Relaxed point defects in Cs2In2SiSe6 (I4/mcm)

Each is one defect in a periodic cell, named by the atoms that it adds and removes. Nearby atoms may have rearranged, and its site needn't be the most stable one. Unless it was free, the lattice is the bulk crystal's, which may come from another functional.

One Se vacancy (Cs12In12Se35Si6, charge +2), relaxed in r2SCAN+rVV10:
65
Lattice="4.34 -4.34 -9.8029 -4.34 4.34 -9.8029 17.36 8.68 0" pbc="T T T"
Se 14.358 7.168 -19.475
In 8.59 4.257 -18.069
Cs 17.333 8.612 -17.489
Se 9.824 2.925 -16.187
Se 7.262 5.488 -16.182
Se 5.636 1.288 -16.121
Se 11.739 7.4 -15.913
Si 8.556 4.216 -14.791
Si 4.344 -0.002 -14.726
Si 13.06 8.719 -14.602
Se 7.256 2.914 -13.396
Se 9.846 5.503 -13.408
Se 5.625 -1.305 -13.347
Se 3.045 1.281 -13.346
Se -1.329 3.009 -13.29
Se 18.368 5.343 -13.214
Se 14.352 7.418 -13.229
Se 11.759 10.009 -13.227
Cs 8.683 -0.037 -11.951
Cs 4.306 4.343 -11.946
Cs 0.047 -0.023 -11.833
Cs 12.946 4.5 -11.761
Cs 8.831 8.602 -11.768
In 8.537 4.192 -11.561
In 4.308 -0.04 -11.481
In -0.004 4.332 -11.474
In 13.017 8.673 -11.4
In 17.207 4.187 -11.248
Se 2.921 7.269 -10.085
Se 2.868 -1.479 -9.835
Se 5.717 1.371 -9.809
Se 14.411 1.396 -9.844
Se 1.412 2.911 -9.816
Se 10.134 2.974 -9.839
Se -1.425 5.746 -9.814
Se 7.318 5.79 -9.84
Se 15.85 5.679 -9.672
Se 11.489 7.15 -9.729
Se 14.337 9.991 -9.637
In 9.505 5.162 -8.685
In 4.273 -0.07 -8.161
In -0.017 4.317 -8.154
In 17.352 4.331 -7.999
In 12.905 8.561 -8.034
Cs 8.528 0.015 -7.76
Cs 4.364 4.186 -7.76
Cs 13.149 4.095 -7.663
Cs 17.297 8.65 -7.688
Cs 8.431 8.81 -7.664
Se 10.472 6.134 -6.51
Se 5.564 -1.356 -6.288
Se 2.987 1.224 -6.29
Se -1.306 3.03 -6.276
Se 18.676 5.655 -6.206
Se 14.197 7.238 -6.196
Se 11.581 9.855 -6.198
Si 4.282 -0.06 -4.909
Si 12.81 8.468 -4.896
Si 9.82 5.485 -4.445
Se 10.282 3.404 -3.747
Se 7.743 5.96 -3.747
Se 5.607 1.265 -3.584
Se 11.473 7.131 -3.46
Cs -0.021 0.04 -2.027
In 8.724 4.395 -1.81

One Se vacancy (Cs12In12Se35Si6, charge -2), loosely relaxed in r2SCAN+rVV10:
65
Lattice="4.34 -4.34 -9.8029 -4.34 4.34 -9.8029 17.36 8.68 0" pbc="T T T"
In 8.708 4.369 -17.875
Cs 0.02 0.033 -17.569
Se 5.677 1.332 -16.101
Se 11.707 7.363 -16.13
Se 9.995 3.085 -15.988
Se 7.428 5.654 -15.984
Si 13.004 8.662 -14.755
Si 4.382 0.04 -14.713
Si 8.704 4.36 -14.588
Se 5.681 -1.246 -13.352
Se 3.091 1.345 -13.361
Se 18.66 5.637 -13.37
Se 14.31 7.384 -13.368
Se 11.725 9.972 -13.372
Se -1.254 3.088 -13.322
Se 7.417 3.074 -13.224
Se 10.012 5.664 -13.244
Cs 0.048 0.016 -11.896
Cs 12.984 4.232 -11.87
Cs 8.575 8.636 -11.87
Cs 8.757 0.072 -11.784
Cs 4.415 4.419 -11.785
In 17.344 4.319 -11.519
In 0.071 4.414 -11.477
In 13.017 8.681 -11.511
In 4.47 0.141 -11.446
In 8.735 4.386 -11.289
Se 10.202 2.856 -9.872
Se 18.789 2.929 -9.855
Se 15.956 5.762 -9.855
Se 7.205 5.856 -9.873
Se 11.612 7.271 -9.858
Se 14.454 10.115 -9.852
Se 2.978 -1.357 -9.802
Se 1.443 2.948 -9.812
Se -1.392 5.784 -9.809
Se 14.464 1.442 -9.728
Se 5.891 1.557 -9.713
Se 2.93 7.269 -9.697
In 4.408 0.079 -8.167
In 17.325 4.297 -8.193
In 0.051 4.389 -8.152
In 13.022 8.679 -8.201
In 8.079 3.736 -8.058
Cs 0.033 0.015 -7.768
Cs 12.783 4.345 -7.723
Cs 8.687 8.439 -7.721
Cs 8.748 0.127 -7.623
Cs 4.471 4.409 -7.625
Se 9.662 5.317 -6.419
Se 5.658 -1.255 -6.292
Se 3.078 1.323 -6.286
Se -1.257 3.079 -6.299
Se 18.64 5.616 -6.335
Se 14.324 7.398 -6.336
Se 11.741 9.981 -6.335
Si 8.335 3.993 -5.001
Si 13.025 8.681 -4.951
Si 4.381 0.042 -4.904
Se 5.692 1.352 -3.556
Se 11.725 7.379 -3.597
Se 9.933 3.028 -3.471
Se 7.365 5.592 -3.472
Cs 0.018 0.049 -2.09
In 8.683 4.344 -1.649

One Se vacancy (Cs12In12Se35Si6, charge +1, atomic moments summing to 0.5 μB), loosely relaxed in r2SCAN+rVV10:
65
Lattice="4.34 -4.34 -9.8029 -4.34 4.34 -9.8029 17.36 8.68 0" pbc="T T T"
Se 14.441 7.262 -19.523
In 8.584 4.227 -17.926
Cs 17.32 8.631 -17.538
Se 5.653 1.326 -16.199
Se 9.926 2.991 -16.061
Se 7.333 5.572 -16.073
Se 11.735 7.389 -15.985
Si 4.355 0.022 -14.82
Si 8.615 4.274 -14.7
Si 13.033 8.688 -14.622
Se 3.036 1.287 -13.439
Se 7.27 2.929 -13.383
Se -1.263 3.071 -13.36
Se 9.874 5.542 -13.286
Se 18.638 5.625 -13.283
Se 14.308 7.376 -13.242
Se 11.725 9.964 -13.24
Cs 8.626 -0.076 -11.92
Cs 4.261 4.279 -11.926
Cs -0.008 0.049 -11.84
Cs 12.985 4.333 -11.828
Cs 8.684 8.656 -11.824
In 4.323 -0.009 -11.577
In 0.069 4.408 -11.56
In 8.512 4.178 -11.52
In 17.392 4.375 -11.374
In 12.977 8.628 -11.388
Se 2.895 -1.44 -9.919
Se 5.736 1.405 -9.895
Se 1.467 2.97 -9.901
Se 14.329 1.297 -9.799
Se 10.087 2.9 -9.841
Se 7.24 5.75 -9.837
Se 2.801 7.124 -9.767
Se 15.937 5.759 -9.718
Se 11.505 7.16 -9.706
Se 14.352 10.009 -9.692
In 9.333 4.991 -8.562
In 4.294 -0.038 -8.257
In 0.021 4.368 -8.248
In 17.367 4.347 -8.059
In 12.935 8.589 -8.029
Cs 8.557 0.114 -7.679
Cs 4.443 4.222 -7.673
Cs 13.15 4.229 -7.713
Cs 17.309 8.639 -7.729
Cs 8.58 8.808 -7.715
Se 5.586 -1.329 -6.386
Se 3.007 1.246 -6.379
Se -1.276 3.065 -6.399
Se 10.192 5.847 -6.299
Se 18.663 5.641 -6.205
Se 14.259 7.318 -6.187
Se 11.66 9.919 -6.192
Si 4.325 -0.017 -5.004
Si 12.985 8.648 -4.818
Si 9.45 5.093 -4.324
Se 5.666 1.326 -3.709
Se 1.286 3.05 -3.635
Se 9.987 3.035 -3.535
Se 7.393 5.62 -3.53
Se 11.715 7.381 -3.376
Cs 0.049 -0.003 -2.046
In 8.551 4.184 -1.602
Se 2.966 1.471 -0.102

One Se vacancy (Cs12In12Se35Si6, charge -1, atomic moments summing to 0.6 μB), relaxed in r2SCAN+rVV10:
65
Lattice="4.34 -4.34 -9.8029 -4.34 4.34 -9.8029 17.36 8.68 0" pbc="T T T"
In 8.689 4.346 -17.916
Cs 0.019 0.004 -17.581
Se 5.684 1.339 -16.087
Se 11.707 7.361 -16.136
Se 9.99 3.088 -16.022
Se 7.432 5.647 -16.021
Si 13.001 8.657 -14.757
Si 4.387 0.044 -14.706
Si 8.691 4.347 -14.61
Se 18.662 5.641 -13.37
Se 14.294 7.367 -13.374
Se 11.709 9.955 -13.379
Se 5.676 -1.245 -13.322
Se 3.093 1.338 -13.33
Se -1.275 3.069 -13.303
Se 7.399 3.056 -13.239
Se 9.975 5.629 -13.22
Cs 0.011 -0.003 -11.907
Cs 12.981 4.244 -11.89
Cs 8.587 8.635 -11.892
Cs 8.731 0.052 -11.766
Cs 4.393 4.391 -11.767
In 4.389 0.058 -11.454
In 17.353 4.33 -11.513
In 0.042 4.386 -11.464
In 13.005 8.669 -11.515
In 8.688 4.342 -11.291
Se 11.599 7.258 -9.857
Se 14.441 10.103 -9.861
Se 2.942 -1.392 -9.82
Se 14.415 1.391 -9.825
Se 5.794 1.458 -9.76
Se 10.129 2.877 -9.755
Se 18.785 2.924 -9.847
Se 1.445 2.95 -9.805
Se -1.39 5.788 -9.801
Se 7.224 5.782 -9.753
Se 15.949 5.76 -9.847
Se 2.903 7.24 -9.738
In 17.338 4.313 -8.19
In 13.012 8.672 -8.199
In 4.351 0.019 -8.146
In 0.052 4.39 -8.143
In 8.316 3.967 -7.868
Cs 0.005 0.014 -7.779
Cs 12.926 4.333 -7.784
Cs 8.676 8.579 -7.783
Cs 8.693 0.137 -7.61
Cs 4.484 4.352 -7.612
Se 5.63 -1.286 -6.277
Se 3.05 1.296 -6.274
Se -1.249 3.087 -6.285
Se 18.643 5.618 -6.327
Se 10 5.655 -6.32
Se 14.322 7.4 -6.333
Se 11.741 9.981 -6.332
Si 8.653 4.312 -5.056
Si 4.353 0.016 -4.892
Si 13.025 8.683 -4.949
Se 9.908 2.991 -3.561
Se 7.333 5.568 -3.561
Se 11.731 7.387 -3.574
Se 5.665 1.326 -3.55
Cs -0.005 0.012 -2.1
In 8.629 4.288 -1.699

One Cs vacancy (Cs11In12Se36Si6, charge -1), relaxed in r2SCAN+rVV10:
65
Lattice="4.34 -4.34 -9.8029 -4.34 4.34 -9.8029 17.36 8.68 0" pbc="T T T"
In 8.687 4.339 -17.968
Se 5.659 1.235 -16.092
Se 1.148 2.902 -16.09
Se 9.967 3.04 -16.101
Se 7.405 5.638 -16.103
Se 16.221 5.781 -16.089
Se 11.708 7.443 -16.091
Si 4.294 -0.023 -14.74
Si 8.685 4.339 -14.718
Si 13.073 8.7 -14.738
Se 3.092 1.36 -13.355
Se 14.277 7.318 -13.356
Se 5.51 -1.368 -13.332
Se 7.373 3.061 -13.339
Se -1.38 3.153 -13.282
Se 18.746 5.526 -13.282
Se 9.994 5.62 -13.338
Se 11.859 10.047 -13.332
Cs 0.004 -0.003 -12.069
Cs 8.726 8.699 -11.951
Cs 8.642 -0.021 -11.944
Cs 4.344 4.328 -11.82
Cs 13.02 4.348 -11.82
In 4.287 0.008 -11.478
In 8.683 4.34 -11.477
In 17.339 4.284 -11.477
In 0.026 4.395 -11.476
In 13.082 8.671 -11.478
Se 7.356 -2.802 -9.828
Se 2.786 -1.337 -9.841
Se 5.754 1.362 -9.792
Se 14.462 1.406 -9.82
Se 1.38 2.935 -9.805
Se 10.081 2.898 -9.82
Se 15.986 5.743 -9.807
Se 7.282 5.78 -9.821
Se 2.911 7.271 -9.818
Se 11.615 7.32 -9.792
Se 14.583 10.018 -9.844
Se 10.009 11.48 -9.83
In -0.073 4.348 -8.153
In 8.679 4.338 -8.165
In 17.44 4.33 -8.153
In 13.075 8.772 -8.15
In 4.294 -0.087 -8.15
Cs 4.325 4.313 -7.784
Cs 13.041 4.367 -7.784
Cs 8.627 -0.043 -7.661
Cs 8.744 8.72 -7.661
Cs 0.004 0 -7.649
Se 3.08 1.311 -6.292
Se -1.439 3.14 -6.315
Se 7.372 3.06 -6.305
Se 18.809 5.533 -6.315
Se 9.989 5.615 -6.306
Se 14.283 7.368 -6.294
Si 4.324 -0.03 -4.918
Si 8.682 4.337 -4.923
Si 13.041 8.708 -4.917
Se 5.692 1.258 -3.578
Se 11.67 7.423 -3.58
Se 9.965 3.038 -3.54
Se 7.404 5.636 -3.537
In 8.687 4.337 -1.67
Cs 0.003 -0.002 -1.536

One Si vacancy (Cs12In12Se36Si5, charge -4), loosely relaxed in r2SCAN+rVV10:
65
Lattice="4.34 -4.34 -9.8029 -4.34 4.34 -9.8029 17.36 8.68 0" pbc="T T T"
In 8.544 4.206 -17.962
Cs 0.088 0.119 -17.612
Se 5.624 1.28 -16.157
Se 1.513 2.828 -16.237
Se 9.99 3.06 -16.062
Se 7.403 5.654 -16.06
Se 11.742 7.404 -16.11
Si 4.34 -0.004 -14.749
Si 8.711 4.37 -14.707
Si 13.028 8.688 -14.7
Se 5.61 -1.275 -13.34
Se 3.071 1.266 -13.338
Se 7.418 3.078 -13.328
Se 18.621 5.605 -13.324
Se 10.005 5.664 -13.304
Se 14.288 7.358 -13.328
Se 11.699 9.948 -13.327
Se -1.646 2.698 -12.902
Cs 0.112 0.017 -11.851
Cs 8.569 -0.014 -11.856
Cs 4.321 4.228 -11.855
In -0.003 4.343 -11.851
Cs 13.021 4.342 -11.81
Cs 8.68 8.681 -11.813
In 8.684 4.343 -11.455
In 17.354 4.337 -11.453
In 13.11 8.768 -11.474
In 4.344 -0.003 -11.374
Se 1.395 2.947 -9.947
Se 2.823 7.166 -9.897
Se 14.536 10.195 -9.893
Se 2.911 -1.429 -9.764
Se 5.775 1.429 -9.769
Se 14.369 1.353 -9.81
Se 18.744 2.895 -9.796
Se 10.125 2.953 -9.797
Se 15.915 5.73 -9.796
Se 7.294 5.786 -9.798
Se 11.671 7.328 -9.807
In -0.003 4.343 -8.308
In 13.157 8.814 -8.157
In 8.604 4.266 -8.123
In 17.435 4.417 -8.121
Cs 8.562 -0.088 -7.812
Cs 0.128 0.091 -7.806
Cs 4.249 4.218 -7.817
Cs 13.022 4.344 -7.751
Cs 8.679 8.682 -7.752
In 4.344 -0.005 -7.736
Se 2.845 1.504 -6.426
Se -1.284 3.055 -6.355
Se 9.958 5.619 -6.309
Se 14.3 7.37 -6.254
Se 11.709 9.96 -6.258
Se 7.352 3.016 -6.226
Se 18.687 5.667 -6.223
Si 8.672 4.333 -4.9
Si 12.99 8.652 -4.901
Se 10 3.072 -3.527
Se 7.412 5.663 -3.527
Se 11.694 7.357 -3.501
Se 5.981 1.642 -3.099
Cs 0.011 0.111 -2.046
In 8.591 4.253 -1.673
Se 2.942 1.4 -0.145

One Si vacancy (Cs12In12Se36Si5, charge -3, atomic moments summing to 0.6 μB), loosely relaxed in r2SCAN+rVV10:
65
Lattice="4.34 -4.34 -9.8029 -4.34 4.34 -9.8029 17.36 8.68 0" pbc="T T T"
In 8.609 4.272 -17.953
Cs 0.059 0.072 -17.598
Se 1.504 2.837 -16.249
Se 5.625 1.281 -16.119
Se 9.979 3.053 -16.074
Se 7.394 5.642 -16.071
Se 11.733 7.397 -16.103
Si 4.34 -0.003 -14.719
Si 8.694 4.353 -14.706
Si 13.029 8.689 -14.709
Se 5.612 -1.278 -13.315
Se 3.068 1.27 -13.313
Se 7.404 3.064 -13.323
Se 18.637 5.618 -13.321
Se 9.994 5.653 -13.322
Se 14.302 7.375 -13.334
Se 11.716 9.961 -13.33
Se -1.562 2.778 -13.044
Cs 0.09 0.033 -11.835
Cs 8.59 -0.035 -11.84
In 0 4.339 -11.806
Cs 4.306 4.25 -11.838
Cs 13.02 4.341 -11.841
Cs 8.681 8.682 -11.843
In 8.683 4.343 -11.464
In 17.355 4.34 -11.462
In 13.109 8.766 -11.474
In 4.342 -0.004 -11.371
Se 1.396 2.942 -9.891
Se -1.398 5.739 -9.892
Se 14.385 1.37 -9.829
Se 18.742 2.895 -9.804
Se 10.127 2.955 -9.806
Se 15.911 5.731 -9.805
Se 7.295 5.789 -9.807
Se 2.867 7.21 -9.806
Se 11.655 7.313 -9.828
Se 14.495 10.151 -9.803
Se 2.923 -1.421 -9.738
Se 5.759 1.416 -9.74
In -0.003 4.34 -8.254
In 8.635 4.298 -8.137
In 17.403 4.39 -8.135
In 13.093 8.748 -8.148
Cs 8.608 -0.059 -7.796
In 4.345 -0.004 -7.81
Cs 0.08 0.065 -7.792
Cs 4.277 4.265 -7.797
Cs 13.021 4.342 -7.755
Cs 8.68 8.684 -7.756
Se 2.851 1.494 -6.44
Se 7.367 3.03 -6.264
Se -1.285 3.053 -6.317
Se 9.966 5.629 -6.301
Se 18.673 5.654 -6.261
Se 14.309 7.381 -6.265
Se 11.722 9.967 -6.269
Si 8.671 4.335 -4.908
Si 13.008 8.669 -4.901
Se 9.983 3.06 -3.531
Se 7.398 5.647 -3.531
Se 11.706 7.369 -3.518
Se 5.9 1.559 -3.246
Cs 0.031 0.086 -2.031
In 8.593 4.256 -1.674

One In vacancy (Cs12In11Se36Si6, charge -3), loosely relaxed in r2SCAN+rVV10:
65
Lattice="4.34 -4.34 -9.8029 -4.34 4.34 -9.8029 17.36 8.68 0" pbc="T T T"
In 8.617 4.28 -17.961
Cs 0.041 0.329 -17.608
Se 9.945 3.015 -16.112
Se 7.353 5.605 -16.112
Se 11.703 7.367 -16.096
Se 5.629 1.286 -16.041
Se 1.366 3 -15.923
Si 8.653 4.314 -14.723
Si 12.992 8.656 -14.702
Si 4.342 -0.005 -14.578
Se 7.352 3.012 -13.365
Se 18.695 5.677 -13.361
Se -1.298 3.04 -13.298
Se 9.925 5.588 -13.297
Se 14.281 7.365 -13.319
Se 11.7 9.946 -13.32
Se 5.612 -1.276 -13.212
Se 3.073 1.26 -13.205
Cs 8.618 -0.043 -11.929
Cs 0.056 0.053 -11.925
Cs 4.293 4.279 -11.938
Cs 13.023 4.343 -11.844
Cs 8.681 8.683 -11.842
In 8.566 4.231 -11.451
In 0.005 4.343 -11.507
In 13.056 8.722 -11.455
In 17.481 4.458 -11.447
In 4.346 -0.006 -11.156
Se 2.704 -1.644 -10.061
Se 5.995 1.635 -10.075
Se 14.411 1.395 -9.792
Se 1.402 2.943 -9.798
Se 18.755 2.895 -9.791
Se 10.129 2.953 -9.798
Se -1.395 5.739 -9.798
Se 15.916 5.736 -9.793
Se 7.289 5.792 -9.796
Se 2.886 7.225 -9.833
Se 11.631 7.294 -9.786
Se 14.479 10.14 -9.828
In 13.088 8.748 -8.153
In 0.002 4.34 -8.101
In 8.667 4.329 -8.145
In 17.375 4.357 -8.141
Cs 0.33 0.04 -7.808
Cs 8.37 -0.033 -7.823
Cs 4.309 4.028 -7.824
Cs 13.022 4.343 -7.74
Cs 8.682 8.684 -7.737
Se 7.412 3.072 -6.252
Se 9.999 5.661 -6.297
Se 14.353 7.421 -6.305
Se 11.762 10.013 -6.304
Se -1.287 3.05 -6.241
Se 18.631 5.612 -6.248
Se 3.023 1.342 -6.142
Si 4.357 0.004 -5.023
Si 8.711 4.37 -4.903
Si 13.054 8.713 -4.915
Se 5.653 1.314 -3.486
Se 10.003 3.08 -3.521
Se 7.422 5.663 -3.521
Se 11.781 7.44 -3.49
Cs 0.06 0.052 -2.117
In 8.646 4.306 -1.657

One In vacancy (Cs12In11Se36Si6, charge -2, atomic moments summing to 0.6 μB), loosely relaxed in r2SCAN+rVV10:
65
Lattice="4.34 -4.34 -9.8029 -4.34 4.34 -9.8029 17.36 8.68 0" pbc="T T T"
In 8.623 4.289 -17.968
Cs 0.005 0.226 -17.626
Se 9.936 3.009 -16.119
Se 7.346 5.601 -16.118
Se 11.709 7.373 -16.095
Se 5.636 1.298 -16.049
Si 8.65 4.312 -14.73
Si 12.999 8.663 -14.703
Si 4.339 0.004 -14.614
Se 7.354 3.016 -13.363
Se 18.694 5.67 -13.355
Se 5.619 -1.277 -13.263
Se 3.054 1.287 -13.268
Se 9.931 5.593 -13.318
Se 14.29 7.372 -13.323
Se 11.71 9.956 -13.322
Se -1.297 3.046 -13.226
Cs 0.062 0.006 -11.9
Cs 8.616 0.001 -11.906
Cs 4.34 4.279 -11.906
Cs 13.023 4.343 -11.847
Cs 8.681 8.683 -11.845
In 8.591 4.254 -11.466
In 17.457 4.434 -11.457
In 13.047 8.711 -11.458
In 0.005 4.346 -11.401
In 4.342 0.003 -11.174
Se 2.728 -1.608 -10.067
Se 5.954 1.618 -10.07
Se 14.413 1.397 -9.797
Se 1.419 2.927 -9.759
Se 10.12 2.944 -9.804
Se 18.764 2.905 -9.794
Se 15.926 5.743 -9.796
Se -1.413 5.761 -9.758
Se 7.283 5.783 -9.803
Se 2.885 7.229 -9.839
Se 11.628 7.289 -9.787
Se 14.477 10.138 -9.832
In 8.677 4.339 -8.151
In 13.081 8.738 -8.156
In 0.001 4.342 -8.085
In 17.37 4.351 -8.143
Cs 0.226 0.007 -7.818
Cs 8.461 0.002 -7.831
Cs 4.338 4.123 -7.824
Cs 13.024 4.343 -7.737
Cs 8.682 8.686 -7.732
Se 3.184 1.168 -6.283
Se 7.408 3.069 -6.266
Se 18.638 5.619 -6.255
Se 9.997 5.656 -6.299
Se 14.359 7.425 -6.307
Se 11.769 10.017 -6.306
Se 5.59 -1.239 -6.2
Se -1.294 3.046 -6.246
Si 8.705 4.365 -4.909
Si 13.057 8.714 -4.918
Si 4.36 -0.011 -4.827
Se 9.993 3.073 -3.527
Se 7.411 5.655 -3.531
Se 11.776 7.434 -3.506
Se 5.644 1.307 -3.423
Cs 0.009 0.068 -2.094
In 8.652 4.317 -1.665

One interstitial Se atom (Cs12In12Se37Si6, charge -2), loosely relaxed in r2SCAN+rVV10:
67
Lattice="4.34 -4.34 -9.8029 -4.34 4.34 -9.8029 17.36 8.68 0" pbc="T T T"
In 8.639 4.32 -17.901
Cs 0.006 0.036 -17.652
Se 9.949 3.037 -16.054
Se 7.326 5.587 -16.05
Se 16.075 5.76 -16.062
Se 11.992 7.283 -16.077
Se 5.733 1.169 -16.027
Si 13.149 8.788 -14.781
Si 4.304 -0.027 -14.706
Si 8.627 4.304 -14.652
Se 3.044 1.327 -13.359
Se 5.47 -1.374 -13.289
Se 7.376 3.036 -13.27
Se 9.936 5.579 -13.325
Se 18.688 5.732 -13.323
Se 14.451 7.684 -13.296
Se -1.383 3.036 -13.248
Cs 8.607 -0.176 -12.229
Cs 13.142 4.43 -12.126
Cs 0.059 0.043 -11.803
Cs 8.675 8.55 -11.829
Cs 4.446 4.324 -11.745
In 13.177 9.211 -11.558
In 17.391 4.365 -11.501
In 4.246 0.006 -11.435
In 0.012 4.295 -11.426
In 8.903 4.191 -11.258
Se 11.797 7.791 -9.978
Se 2.797 -1.453 -9.805
Se 5.687 1.316 -9.756
Se 9.218 2.014 -9.779
Se 1.478 2.911 -9.777
Se 15.929 5.722 -9.821
Se -1.321 5.821 -9.791
Se 14.761 10.475 -9.794
Se 14.418 1.425 -9.732
Se 7.154 5.55 -9.741
Se 2.883 7.186 -9.715
Se 10.87 5.052 -9.589
In 8.855 4.146 -8.162
In 17.408 4.317 -8.201
In 13.168 9.067 -8.241
In 4.208 -0.011 -8.127
In 0.054 4.353 -8.139
Cs 8.733 8.422 -7.853
Cs 0.041 0.043 -7.765
Cs 4.453 4.327 -7.743
Cs 8.572 -0.139 -7.317
Cs 13.163 4.337 -7.196
Se 18.754 5.695 -6.435
Se 14.375 7.629 -6.416
Se 5.43 -1.415 -6.285
Se -1.334 3.077 -6.33
Se 3.017 1.302 -6.193
Se 7.347 3.039 -6.165
Se 9.902 5.588 -6.097
Si 13.08 8.795 -4.956
Si 4.271 -0.073 -4.86
Si 8.6 4.326 -4.779
Se 16.11 5.827 -3.797
Se 11.89 7.368 -3.603
Se 5.714 1.096 -3.529
Se 9.895 3.023 -3.393
Se 7.321 5.626 -3.379
Cs -0.046 0.073 -2.006
In 8.611 4.331 -1.54
Se 14.466 7.242 -0.073

One interstitial Se atom (Cs12In12Se37Si6, charge -1, atomic moments summing to 0.7 μB), loosely relaxed in r2SCAN+rVV10:
67
Lattice="4.34 -4.34 -9.8029 -4.34 4.34 -9.8029 17.36 8.68 0" pbc="T T T"
In 8.618 4.299 -17.91
Cs 0.019 0.039 -17.618
Se 5.674 1.216 -16.056
Se 9.921 3.009 -16.058
Se 7.291 5.552 -16.059
Se 11.979 7.306 -16.065
Se 16.098 5.756 -16.022
Si 13.146 8.774 -14.751
Si 4.311 -0.03 -14.71
Si 8.609 4.288 -14.672
Se 9.923 5.597 -13.366
Se 5.547 -1.347 -13.317
Se 3.043 1.291 -13.339
Se -1.351 3.02 -13.272
Se 7.369 3.021 -13.252
Se 18.72 5.719 -13.304
Se 14.434 7.611 -13.276
Cs 13.164 4.348 -12.218
Cs 8.601 -0.128 -11.996
Cs 0.067 0.026 -11.806
Cs 4.38 4.31 -11.781
Cs 8.663 8.595 -11.838
In 17.425 4.358 -11.485
In 13.158 9.068 -11.527
In 4.3 -0.01 -11.45
In -0.004 4.305 -11.439
In 8.793 4.305 -11.345
Se 11.673 7.785 -9.877
Se 2.868 -1.449 -9.802
Se 5.72 1.347 -9.771
Se 1.442 2.906 -9.787
Se 7.128 5.615 -9.753
Se 15.947 5.708 -9.817
Se -1.38 5.772 -9.788
Se 14.665 10.382 -9.821
Se 14.389 1.412 -9.739
Se 9.558 2.311 -9.739
Se 10.921 5.117 -9.71
Se 2.857 7.186 -9.74
In 17.435 4.334 -8.18
In 13.141 9.022 -8.174
In 4.282 -0.029 -8.124
In 0.019 4.328 -8.138
In 8.759 4.288 -8.133
Cs 0.048 0.03 -7.793
Cs 8.692 8.523 -7.778
Cs 4.386 4.305 -7.735
Cs 8.571 -0.115 -7.501
Cs 13.169 4.281 -7.236
Se 18.747 5.705 -6.381
Se 14.392 7.592 -6.39
Se 5.515 -1.381 -6.258
Se -1.329 3.043 -6.307
Se 3.022 1.267 -6.235
Se 7.339 3.028 -6.215
Se 9.911 5.578 -6.128
Si 4.292 -0.053 -4.865
Si 13.111 8.782 -4.926
Si 8.593 4.297 -4.804
Se 16.116 5.77 -3.696
Se 11.922 7.353 -3.589
Se 5.656 1.189 -3.516
Se 9.898 3.007 -3.422
Se 7.304 5.585 -3.41
Cs -0.007 0.062 -2.026
In 8.611 4.308 -1.563
Se 14.492 7.25 -0.042

One interstitial Si atom (Cs12In12Se36Si7, charge +4), loosely relaxed in r2SCAN+rVV10:
67
Lattice="4.34 -4.34 -9.8029 -4.34 4.34 -9.8029 17.36 8.68 0" pbc="T T T"
Se 2.901 1.385 -19.497
In 8.703 4.338 -18.126
Cs 17.399 8.62 -17.398
Se 9.961 3.022 -16.23
Se 7.372 5.578 -16.226
Se 11.875 7.478 -16.054
Se 5.628 1.314 -15.992
Se 1.339 3.05 -15.929
Si 8.701 4.333 -14.872
Si 13.189 8.8 -14.779
Si 4.352 0.029 -14.624
Se 10.048 5.687 -13.527
Se 7.452 3.071 -13.353
Se 14.521 7.518 -13.384
Se 18.607 5.557 -13.342
Se 5.695 -1.238 -13.249
Se 3.093 1.361 -13.235
Se -1.297 2.982 -13.173
Cs 8.774 -0.026 -11.993
Cs 4.37 4.412 -11.97
Cs 13.128 4.46 -12.007
Cs 8.827 8.766 -12.003
Cs 0.169 -0.05 -11.722
In 8.819 4.437 -11.705
In 13.529 9.138 -11.715
In 4.321 -0.024 -11.465
In 17.34 4.289 -11.445
In -0.003 4.29 -11.312
Se 14.483 1.44 -9.955
Se 2.991 7.301 -10.04
Se 18.839 2.932 -9.804
Se 15.982 5.778 -9.795
Se 5.863 1.541 -9.685
Se 1.412 2.881 -9.657
Se 11.27 6.886 -9.705
Se 3.078 -1.283 -9.646
Se 10.115 3.26 -9.6
Se 7.636 5.753 -9.601
Se 14.318 9.936 -9.516
In 7.546 3.195 -8.67
Si 9.818 5.444 -8.733
In 17.49 4.431 -8.171
In -0.04 4.297 -8.03
In 12.804 8.421 -8.039
In 4.418 0.067 -7.915
Cs 8.73 -0.238 -7.721
Cs 13.282 4.181 -7.716
Cs 8.564 8.913 -7.736
Cs 4.102 4.371 -7.644
Cs 17.317 8.706 -7.554
Se 10.063 5.684 -6.503
Se 18.8 5.752 -6.338
Se 7.271 2.887 -6.188
Se 14.204 7.234 -6.23
Se 11.615 9.833 -6.241
Se 3.074 1.297 -6.096
Se -1.302 3.049 -6.125
Si 8.697 4.325 -5.107
Si 12.951 8.58 -4.85
Si 4.344 -0.046 -4.731
Se 10.093 3.141 -3.776
Se 7.506 5.721 -3.781
Se 16.237 5.776 -3.576
Se 11.665 7.298 -3.468
Se 5.639 1.242 -3.363
Cs -0.006 0.137 -1.957
In 8.771 4.406 -1.874
